Relaxed surfaces of HfNb2C3 (P-3m1)

Miller indices refer to the conventional cell with roughly a = 3.2 Å, c = 7.9 Å. A slab's termination, or an adsorbate's site, needn't be the most stable one. Unless it was free, the lattice is the bulk crystal's, which may come from another functional.

A (10-12) slab with CHfNb2 beyond the crystal's formula (C28Hf10Nb20), relaxed in r2SCAN:
58
Lattice="6.4124 0 0 0 9.6083 0 0 0 24.1235" pbc="T T F"
C 4.809 1.547 7.487
C 1.603 1.589 7.512
C 1.603 4.782 7.516
C 4.809 4.77 7.482
C 1.603 8.052 7.477
Hf 0.055 6.344 7.59
Hf 3.151 6.344 7.59
Nb 0.088 0.113 7.696
Nb 3.118 0.113 7.696
Nb 3.219 3.166 7.682
Nb 6.4 3.166 7.682
Nb 1.603 1.545 9.826
Nb 4.809 1.519 9.821
C 3.211 3.171 9.751
C 6.408 3.171 9.751
Hf 4.809 4.833 9.833
C 3.209 6.435 9.781
C 6.409 6.435 9.781
C 3.213 9.595 9.77
C 6.405 9.595 9.77
Hf 1.603 4.829 9.865
Nb 1.603 8.033 9.851
Nb 4.809 8.015 9.949
C 4.809 1.559 12.031
C 4.809 7.997 12.046
Nb 0.01 9.583 12.014
Nb 3.197 9.583 12.014
C 1.603 1.552 12.051
Hf 0 3.189 12.062
Hf 3.206 3.189 12.062
C 1.603 4.819 12.093
C 4.809 4.826 12.072
Nb 3.216 6.404 12.11
Nb 6.403 6.404 12.11
C 1.603 7.989 12.078
Nb 1.603 7.971 14.175
Hf 1.603 1.545 14.29
Hf 4.809 1.548 14.258
Nb 4.809 4.833 14.298
Nb 1.603 4.858 14.302
Nb 4.809 7.953 14.272
C 0.003 9.551 14.342
C 3.203 9.551 14.342
C 0.004 3.207 14.373
C 3.202 3.207 14.373
C 0.007 6.391 14.354
C 3.199 6.391 14.354
Nb 0.013 3.212 16.442
Nb 3.193 3.212 16.442
Nb 3.295 6.265 16.427
Nb 6.324 6.265 16.427
Hf 3.262 0.033 16.533
Hf 6.357 0.033 16.533
C 1.603 1.608 16.641
C 4.809 1.596 16.608
C 1.603 4.83 16.637
C 4.809 4.789 16.612
C 4.809 7.934 16.646

A (10-12) slab with C2Nb4 beyond the crystal's formula (C26Hf8Nb20), relaxed in r2SCAN:
54
Lattice="3.2062 0 0 0 19.2165 0 0 0 24.1235" pbc="T T F"
C 1.603 11.153 7.442
C 1.603 7.989 7.529
C 1.603 1.564 7.6
C 1.603 4.704 7.574
Hf 0 6.352 7.631
Nb 0 12.5 7.584
Nb 0 9.499 7.696
Nb 0 0.196 7.804
Nb 0 3.193 7.773
C 0 12.758 9.625
Hf 1.603 14.486 9.727
C 0 16.087 9.704
C 0 6.413 9.83
C 0 9.547 9.76
Nb 1.603 11.123 9.759
C 0 19.21 9.835
Nb 1.603 1.56 9.931
C 0 3.179 9.857
Hf 1.603 4.811 9.93
Nb 1.603 7.996 9.866
Nb 1.603 17.574 9.921
Hf 0 12.794 11.949
C 1.603 14.431 11.93
Nb 0 9.565 11.963
C 1.603 11.165 11.969
Nb 0 19.199 12.013
C 1.603 7.993 12.062
Nb 0 16.004 12.11
C 1.603 17.601 12.062
C 1.603 1.555 12.193
Hf 0 3.192 12.175
C 1.603 4.821 12.155
Nb 0 6.421 12.16
Hf 1.603 11.175 14.194
Nb 1.603 14.426 14.193
Nb 1.603 17.629 14.202
Nb 1.603 7.99 14.257
C 0 9.573 14.294
C 0 12.807 14.266
C 0 15.992 14.289
Hf 1.603 1.5 14.396
Nb 1.603 4.864 14.365
C 0 6.439 14.364
C 0 19.116 14.419
C 0 3.228 14.498
Nb 0 15.79 16.319
Nb 0 6.487 16.427
Nb 0 12.793 16.351
Nb 0 3.486 16.539
Hf 0 9.634 16.493
C 1.603 11.283 16.549
C 1.603 14.422 16.523
C 1.603 7.997 16.595
C 1.603 4.833 16.682
